Relaxed structures from a DFT study of these cases:
- cleavage on the (110) plane of In (I4/mmm); body-centred tetragonal structure
- the (110) surface of In (I4/mmm); body-centred tetragonal structure, cut between atomic planes 2.28 Å apart

They can include metastable forms, forms that only their symmetry keeps from distorting, and reference structures, such as a clean host or a free molecule. Many lattices were held, and may come from another functional. Learned potentials proposed many of the starting structures, and made any amorphous part.

A slab (7 In atoms), relaxed in r2SCAN with the first atom held:
7
Lattice="3.4009 0 0 0.3387 3.384 0 0 0 26.2" pbc="T T F"
In 0 0 13.096
In 1.882 1.714 6.297
In 0.019 0.008 8.605
In 1.874 1.694 10.813
In 1.871 1.682 15.381
In 3.729 3.373 17.588
In 1.861 1.675 19.892
